Relaxed structures: amorphous Si89B11 oxynitride with 45% N

A learned potential made each cell by melting and quenching, and DFT then relaxed it at 0 K.

A cell of the glass, with its volume free (B4N28O34Si35), relaxed in r2SCAN+rVV10:
101
Lattice="10.596 0 0 0 10.596 0 0 0 10.596" pbc="T T T"
Si 1.89 3.794 0.031
O 9.506 6.909 0.012
Si 7.105 1.976 0.388
N 7.527 0.223 0.599
O 5.477 2.272 0.608
N 3.341 4.351 0.823
N 7.07 8.028 0.752
O 0.622 3.332 0.915
O 4.963 9.823 0.925
N 10.556 0.394 1.035
B 10.108 6.985 1.22
N 8.31 2.594 1.344
Si 6.194 6.653 1.317
Si 6.567 9.577 1.317
Si 9.019 1.095 1.527
O 4.613 6.861 1.716
N 0.077 5.838 1.9
N 10.082 8.111 2.171
Si 0.289 4.216 2.252
Si 10.59 9.8 2.431
Si 3.214 3.984 2.457
O 3.681 2.493 2.82
N 9.18 0.218 2.955
O 1.733 4.178 3.021
N 6.516 6.353 3.029
N 6.484 9.726 3.035
N 1.475 9.615 3.135
Si 10.499 6.864 3.31
O 9.966 3.539 3.397
O 4.029 5.051 3.411
Si 4.816 6.651 3.447
Si 4.898 9.608 3.68
N 3.975 8.188 3.848
Si 7.832 10.505 3.915
N 9.228 6.073 4.124
Si 2.181 8.552 4.178
Si 3.846 1.809 4.318
N 4.407 0.304 4.429
Si 7.529 5.955 4.357
N 1.284 6.931 4.361
O 7.269 1.331 4.611
Si 9.383 4.435 4.62
O 8.566 9.24 4.651
N 7.672 4.193 4.804
O 2.301 1.66 4.91
N 4.931 3.046 5.08
Si 4.208 4.608 5.107
Si 6.71 2.78 5.231
N 5.047 6.034 5.235
O 2.697 4.755 5.68
Si 1.373 5.732 5.671
N 7.4 6.956 5.776
N 1.912 9.273 5.773
Si 1.935 0.424 5.931
N 10.592 4.537 5.904
Si 8.35 8.371 5.981
O 0.345 0.762 6.34
Si 5.901 6.641 6.542
O 9.856 8.238 6.607
O 7.265 9.369 6.643
O 6.946 2.646 6.845
Si 0.887 8.324 6.814
B 0.106 3.583 6.941
O 1.419 6.757 6.956
O 4.898 10.469 7.05
O 5.243 7.928 7.247
N 2.793 0.991 7.391
O 9.546 2.705 7.39
Si 5.946 9.343 7.525
O 1.277 3.287 7.567
Si 10.065 1.024 7.653
O 5.953 5.511 7.726
O 8.731 0.25 7.862
B 4.068 0.561 7.854
Si 7.889 2.88 8.108
O 1.145 9.027 8.263
Si 1.853 1.993 8.374
O 7.978 4.353 8.761
O 7.696 7.014 8.895
N 0.475 1.184 8.987
Si 6.948 5.586 9.01
O 6.498 9.702 9.001
O 4.62 3.655 9.21
O 3.793 8.74 9.236
Si 7.863 0.003 9.335
N 4.484 0.777 9.256
N 7.523 1.771 9.311
O 3.561 6.048 9.41
Si 2.152 8.722 9.48
O 1.445 4.983 9.638
B 2.216 6.127 9.656
O 8.901 9.306 9.701
N 2.491 2.286 9.996
Si 4.356 2.262 10.003
O 1.658 7.297 10.047
Si 8.307 7.887 10.136
Si 4.471 4.98 10.218
Si 4.033 10.035 10.225
Si 1.105 0.667 10.48
N 6.073 5.525 10.539
N 2.3 10.081 10.525

A cell of the glass, with its volume free (B4N28O34Si35), relaxed in r2SCAN+rVV10:
101
Lattice="10.6711 0 0 0 10.6711 0 0 0 10.6711" pbc="T T T"
N 4.253 2.239 0.241
O 2.988 8.391 0.239
N 10.18 8.361 0.438
Si 3.8 0.671 0.48
O 1.99 4.357 0.588
N 5.036 10.129 0.586
O 6.688 3.397 0.813
Si 6.005 6.066 0.848
Si 9.832 1.773 0.892
Si 8.84 9.406 0.896
N 4.729 5.095 0.998
O 5.654 7.634 1.052
Si 4.379 8.623 1.077
O 9.315 0.264 1.189
Si 3.368 4.436 1.518
B 0.36 8.093 1.572
N 8.989 3.063 1.74
O 1.008 6.916 1.65
N 0.6 2.141 1.789
Si 7.541 3.924 2.016
N 7.483 5.754 1.996
N 2.954 0.379 2.051
N 8.4 8.617 2.405
Si 2.042 1.705 2.506
O 3.276 3.028 2.616
N 3.736 8.679 2.634
Si 10.343 3.282 2.715
O 0.113 4.817 2.721
O 2.78 5.456 2.708
O 0.354 8.898 2.681
Si 1.272 5.922 2.895
Si 8.235 6.985 2.87
B 3.346 10.032 3.043
O 6.881 3.632 3.482
Si 9.663 8.876 3.597
N 1.847 1.957 4.166
O 10.065 2.809 4.218
N 9.365 7.161 4.2
Si 4.383 8.452 4.179
O 6.037 8.66 4.161
Si 3.224 2.917 4.381
O 9.848 10.219 4.403
N 3.618 10.029 4.5
N 1.28 6.308 4.574
O 3.479 4.401 4.865
Si 6.919 4.028 5.043
N 4.1 7.004 5.102
Si 0.541 2.214 5.185
Si 2.842 5.875 5.219
O 6.357 5.549 5.336
O 4.052 1.975 5.368
O 8.474 4.207 5.476
Si 10.538 6.726 5.475
Si 6.587 9.349 5.576
Si 4.184 0.397 5.746
O 8.153 9.35 5.734
N 5.927 0.268 5.792
Si 9.291 0.014 5.936
O 8.168 1.233 5.917
B 6.823 1.411 5.877
O 6.383 2.759 5.894
O 10.665 1.017 6.013
O 1.164 3.425 6.111
Si 5.442 6.625 6.196
O 0.118 8.048 6.363
N 5.799 8.278 6.651
N 10.31 5.489 6.9
N 2.498 5.666 6.89
Si 9.008 4.2 6.967
Si 1.222 4.612 7.203
N 3.609 10.464 7.279
O 9.687 10.136 7.469
O 9.647 2.878 7.63
N 5.149 5.735 7.685
Si 10.515 8.819 7.818
Si 4.773 9.151 7.762
N 8.065 5.141 8.051
Si 3.538 6.264 8.142
O 1.267 1.288 8.192
Si 2.254 0.007 8.422
N 3.786 7.946 8.375
Si 9.465 6.069 8.482
N 1.336 9.156 8.639
Si 0.214 2.432 8.657
Si 6.421 5.086 8.715
N 9.552 7.736 8.742
O 5.856 9.854 8.713
N 1.089 3.929 8.755
O 5.957 3.579 9.061
N 2.324 6.305 9.403
Si 2.456 8.046 9.431
O 2.83 0.191 9.913
O 10.098 1.982 9.991
Si 1.268 5.116 10.011
N 10.357 5.91 10.006
O 6.687 6.005 10.03
O 6.697 1.257 10.081
B 10.076 7.378 10.073
Si 6.325 10.355 10.165
Si 5.774 2.613 10.389
O 7.641 9.457 10.521

A cell of the glass, with its volume free (B5N27O33Si33), relaxed in r2SCAN+rVV10:
98
Lattice="10.4638 0 0 0 10.4638 0 0 0 10.4638" pbc="T T T"
Si 4.288 3.977 0.226
Si 9.621 4.237 0.169
O 9.506 1.033 0.378
O 5.111 10.275 0.448
O 8.128 4.744 0.501
N 0.375 5.492 0.532
B 1.491 8.88 0.467
Si 9.061 8.858 0.573
N 8.682 7.232 0.703
Si 4.289 8.888 0.742
Si 7.445 6.149 0.846
N 0.236 8.54 1.137
B 6.746 1.982 1.162
N 2.659 9.146 1.303
N 10.371 3.254 1.42
N 2.895 3.921 1.394
O 5.45 4.373 1.385
Si 10.199 6.874 1.38
O 7.803 9.558 1.385
Si 1.225 4.34 1.559
Si 9.376 1.941 1.742
O 5.519 2.003 1.816
O 7.827 2.471 1.836
N 5.23 8.362 2.176
O 6.979 6.08 2.421
Si 6.739 9.163 2.56
Si 5.736 5.137 2.79
O 3.57 0.597 2.928
Si 2.568 9.737 2.928
Si 3.122 4.68 2.972
O 9.927 6.608 2.983
Si 5.068 1.133 3.059
O 9.528 1.075 3.063
N 1.504 5.082 3.134
N 4.246 5.967 3.068
O 6.232 0.058 3.304
O 1.15 10.239 3.514
Si 4.481 7.578 3.606
O 7.557 8.488 3.773
O 3.585 3.512 4.034
Si 0.252 5.746 4.093
N 3.099 8.553 4.08
Si 0.1 0.753 4.238
O 6.007 4.337 4.226
O 5.43 1.876 4.617
O 9.879 4.402 4.607
O 0.83 2.118 4.745
Si 4.859 3.478 5.024
N 5.476 7.55 5.111
Si 7.06 8.302 5.312
O 4.189 10.453 5.445
O 9.618 0.353 5.52
Si 0.294 3.427 5.551
N 0.55 6.568 5.595
Si 3.105 9.289 5.671
Si 5.581 0.609 5.83
O 3.37 6.071 5.797
O 8.224 7.44 6.015
N 6.779 9.829 6.141
O 1.787 10.121 6.104
N 1.646 4.14 6.274
Si 1.863 5.859 6.487
Si 4.502 7.068 6.464
O 9.658 2.756 6.676
N 4.443 3.51 6.683
Si 9.6 6.842 6.71
Si 9.632 1.069 6.991
N 3.49 8.377 7.036
B 1.653 0.588 7.111
O 2.462 1.668 7.212
Si 2.785 3.258 7.236
N 5.799 1.338 7.315
O 10.228 8.149 7.488
O 7.062 3.656 7.649
N 9.295 5.457 7.565
Si 6.921 0.1 7.704
O 5.319 6.537 7.765
N 0.452 0.417 7.905
Si 8.637 4.017 7.869
Si 5.566 2.936 7.99
N 8.369 0.892 8.061
N 2.218 6.341 8.159
Si 2.773 7.983 8.6
Si 0.107 9.286 8.566
O 2.401 3.917 8.685
B 2.763 5.244 8.946
O 6.43 9.774 9.028
N 9.194 3.193 9.297
Si 4.98 6.602 9.389
N 1.542 8.867 9.436
N 4.916 3.005 9.491
O 9.249 9.358 9.515
Si 8.534 1.606 9.625
N 4.105 8.031 9.724
N 3.853 5.432 9.851
B 6.14 0.167 10.085
O 6.322 6.545 10.239
N 6.957 1.332 10.35

A cell of the glass, with its volume free (B4N28O34Si35), relaxed in r2SCAN+rVV10:
101
Lattice="10.8997 0 0 0 10.8997 0 0 0 10.8997" pbc="T T T"
N 7.747 0.948 0.021
O 7.58 4.075 0.236
N 5.524 2.777 0.273
N 2.262 5.706 0.291
N 10.47 4.767 0.423
O 5.131 0.105 0.454
N 2.875 8.798 0.63
Si 6.302 1.258 0.759
Si 3.894 2.806 0.874
Si 2.114 7.301 1.009
N 0.44 7.617 1.03
N 8.953 8.776 1.196
Si 10.566 9.243 1.311
O 4.846 7.746 1.543
Si 6.446 7.91 1.574
B 3.991 8.814 1.629
O 3.413 1.519 1.78
O 3.756 4.113 1.87
Si 2.524 5.144 1.926
Si 4.521 0.343 1.987
Si 10.485 4.506 2.084
O 9.61 3.128 2.209
O 7.161 6.567 2.169
N 5.979 1.117 2.469
O 2.687 6.711 2.451
N 4.211 9.746 2.73
N 1.163 4.611 2.842
O 9.51 5.595 2.781
N 6.894 9.074 2.799
Si 8.645 8.986 2.876
N 10.141 10.004 2.885
Si 8.228 6.351 3.374
Si 9.304 2.572 3.679
N 8.313 1.199 3.825
Si 5.556 9.345 3.883
Si 9.84 0.309 4.049
Si 6.6 1.147 4.033
N 8.981 7.779 4.093
N 10.772 1.723 4.218
Si 1.385 5.17 4.492
O 7.494 5.479 4.531
O 0.496 6.501 4.676
O 5.182 8.055 4.844
O 6.047 2.478 4.856
N 9.45 3.724 4.925
N 5.902 10.687 4.886
O 2.898 5.601 5.01
Si 10.186 7.353 5.347
Si 10.83 2.859 5.495
O 1.131 3.93 5.513
O 9.644 10.489 5.487
O 3.516 1.85 5.634
Si 8.512 4.913 5.66
O 1.328 0.133 6.118
Si 5.02 2.344 6.112
O 9.376 6.194 6.225
Si 3.151 6.3 6.449
O 3.116 8.032 6.45
N 0.182 8.514 6.405
Si 5.093 7.933 6.513
Si 10.846 10.226 6.519
Si 2.72 0.823 6.636
Si 5.42 10.546 6.609
O 7.685 4.154 6.817
O 3.757 10.514 6.81
O 4.758 3.707 6.918
O 10.623 2.366 7.004
N 4.799 6.277 7.046
O 5.706 1.21 7.105
N 5.9 9.107 7.291
N 1.742 6.397 7.435
Si 1.604 8.116 7.363
O 2.446 1.691 7.986
Si 5.089 4.811 8.052
N 10.362 10.796 8.068
Si 10.226 1.578 8.338
Si 7.89 3.659 8.326
B 1.052 5.764 8.495
N 8.532 2.014 8.626
N 1.403 9.02 8.838
O 1.38 4.486 8.852
N 6.377 4.122 9.038
O 9.103 4.474 9.005
O 3.944 5.016 9.186
O 0.298 6.55 9.316
Si 10.639 9.637 9.29
O 9.211 8.869 9.444
O 0.373 1.905 9.548
Si 2.015 1.73 9.556
B 8.071 1.404 9.766
Si 2.582 4.569 9.939
O 2.595 0.324 10.148
Si 1.988 9.75 10.373
N 2.728 2.973 10.512
B 6.393 3.721 10.485
Si 8.892 4.877 10.574
N 8.938 6.551 10.62
Si 8.388 8.113 10.643
Si 10.654 6.438 10.86
O 6.787 8.157 10.885
N 0.331 10.068 10.868

A cell of the glass, with its volume free (B4N28O34Si35), relaxed in r2SCAN+rVV10:
101
Lattice="10.7214 0 0 0 10.7214 0 0 0 10.7214" pbc="T T T"
Si 3.847 1.571 0.108
O 0.693 4.151 0.248
Si 0.554 5.749 0.225
Si 5.554 5.768 0.162
O 9.163 8.425 0.18
B 3.683 9.558 0.237
N 3.898 6.581 0.286
N 5.098 9.412 0.341
N 9.243 0.778 0.357
O 9.637 6.014 0.505
N 7.175 6.374 0.631
O 3.09 0.091 0.771
N 5.392 1.46 0.778
N 3.065 2.868 0.913
Si 6.704 3.018 0.982
N 5.473 4.26 1.012
Si 1.307 2.81 1.058
B 9.928 8.973 1.051
O 8.106 3.969 1.304
O 1.426 6.484 1.379
Si 8.362 5.504 1.517
Si 5.583 10.626 1.46
Si 3.016 6.604 1.768
Si 10.003 0.508 1.94
Si 4.082 3.835 1.939
N 10.643 9.675 1.875
N 0.258 1.843 2.083
O 7.102 10.383 2.052
O 7.109 2.213 2.385
N 3.492 5.282 2.709
O 3.058 7.951 2.697
N 1.455 3.733 2.875
O 4.802 10.258 2.857
O 8.788 6.084 2.968
Si 7.434 0.846 3.104
O 4.624 2.948 3.223
N 9.036 0.639 3.496
Si 0.302 2.748 3.481
Si 2.204 4.857 3.803
O 9.632 3.525 3.866
O 6.138 1.072 4.347
O 1.208 6.068 4.263
Si 3.181 8.264 4.274
Si 5.682 2.766 4.398
O 7.01 3.651 4.485
Si 8.613 6.597 4.5
O 7.135 7.265 4.537
Si 4.907 10.398 4.459
O 0.507 1.676 4.742
O 4.468 7.377 4.816
N 3.315 9.94 4.795
Si 9.751 1.078 4.999
Si 8.542 3.715 5.038
N 9.823 7.698 5.081
O 2.729 4.281 5.215
N 1.889 8.252 5.408
O 8.679 5.274 5.5
Si 0.697 7.036 5.466
Si 5.913 7.719 5.5
N 5.905 9.477 5.538
O 4.94 2.949 5.789
B 2.356 9.579 5.846
N 8.836 2.282 5.969
N 9.505 10.611 6.199
Si 9.554 8.888 6.322
Si 3.586 3.62 6.375
O 4.493 0.625 6.711
O 0.508 6.153 6.857
O 8.067 8.562 6.906
N 6.107 6.852 7.009
Si 5.762 10.379 6.991
Si 8.551 1.04 7.086
O 2.723 2.438 7.08
N 2.011 10.299 7.061
O 7.016 0.642 7.293
O 4.11 4.785 7.344
N 0.064 8.582 7.481
Si 3.11 0.925 7.564
B 0.878 9.746 7.848
Si 7.547 7.378 7.895
Si 4.862 6.068 7.954
Si 10.707 6.961 8.205
O 5.321 9.511 8.263
O 3.651 7.095 8.364
O 9.074 1.279 8.696
N 9.002 6.675 8.663
N 0.589 10.364 9.099
N 3.36 0.904 9.245
O 5.642 5.527 9.271
N 7.039 7.979 9.389
N 1.092 6.647 9.541
Si 2.798 7.315 9.741
Si 6.1 9.309 9.671
O 7.065 10.595 9.822
Si 10.45 0.882 9.853
Si 2.008 0.042 10.035
Si 7.964 1.141 10.071
O 7.269 2.566 10.187
Si 8.298 7.158 10.248
N 2.668 8.981 10.189
N 1.103 1.569 10.472

A cell of the glass, with its volume free (B4N26O33Si33), relaxed in r2SCAN+rVV10:
96
Lattice="10.65 0 0 0 10.65 0 0 0 10.65" pbc="T T T"
Si 9.043 2.559 0.146
O 7.557 8.579 0.326
Si 2.886 4.026 0.439
N 3.893 5.595 0.466
B 8.241 9.841 0.461
N 5.037 8.131 0.733
O 9.635 7.153 0.789
Si 6.426 8.978 1.413
Si 4.108 6.92 1.548
N 7.496 10.56 1.519
O 8.424 2.493 1.611
O 2.659 7.628 1.758
N 2.424 3.994 2.059
Si 10.168 7.073 2.315
O 0.266 5.619 2.513
Si 8.109 1.268 2.636
O 0.465 8.367 2.622
O 6.677 8.366 2.86
Si 2.031 8.447 3.006
Si 1.159 4.417 3.147
N 5.063 3.728 3.209
N 4.661 6.65 3.153
O 2.528 9.981 3.189
O 9.557 0.816 3.316
Si 3.481 3.433 3.33
O 2.878 1.931 3.539
O 9.063 7.326 3.533
O 0.335 3.064 3.565
N 7.356 2.131 3.949
Si 5.654 7.795 3.949
Si 6.375 3.609 4.174
Si 2.576 0.546 4.289
Si 10.552 1.667 4.314
Si 3.474 6.163 4.277
N 2.48 4.673 4.409
N 2.423 7.52 4.412
O 7.275 4.983 4.513
O 4.846 9.075 4.5
O 0.178 6.238 5.033
N 1.052 0.584 5.094
Si 9.655 7.387 5.059
O 6.357 7.284 5.268
O 3.762 0.484 5.376
O 6.489 0.255 5.498
Si 7.108 1.749 5.635
O 9.775 2.194 5.619
Si 5.043 10.201 5.616
O 4.177 5.895 5.725
Si 1.295 7.284 5.654
N 6.104 3.14 5.842
Si 7.191 6.014 5.781
N 0.13 8.586 5.752
N 8.61 6.854 6.265
Si 0.659 10.108 6.449
Si 2.946 5.104 6.484
B 6.143 3.935 7.014
N 1.888 6.397 6.983
N 7.983 1.779 7.197
Si 9.718 1.821 7.189
N 6.554 5.293 7.242
O 5.003 9.789 7.163
O 2 9.592 7.299
N 3.326 3.922 7.477
N 10.361 0.287 7.678
Si 9.205 6.614 7.853
O 10.632 2.886 8.024
O 9.51 5.027 7.981
O 5.849 3.089 8.191
O 3.877 1.4 8.262
Si 4.783 0.072 8.466
Si 4.098 2.982 8.534
Si 7.017 1.92 8.563
Si 1.411 6.703 8.634
O 5.284 7.309 8.739
N 10.466 7.444 8.719
Si 6.512 6.235 8.774
Si 10.558 4.261 8.923
Si 2.364 9.347 8.897
O 6.23 0.59 9.013
N 8.017 7.004 9.006
O 1.26 5.167 9.21
N 2.593 7.695 9.362
Si 10.467 0.056 9.474
N 3.936 9.728 9.474
O 7.817 2.537 9.773
Si 4.286 8.075 9.765
O 1.28 10.118 9.773
O 6.128 5.199 9.975
Si 9.187 7.871 10.009
N 4.251 3.51 10.16
N 9.299 9.654 10.151
O 1.837 2.861 10.445
B 4.889 4.811 10.406
N 10.333 1.444 10.456
B 0.514 2.644 10.52
N 10.182 3.796 10.523
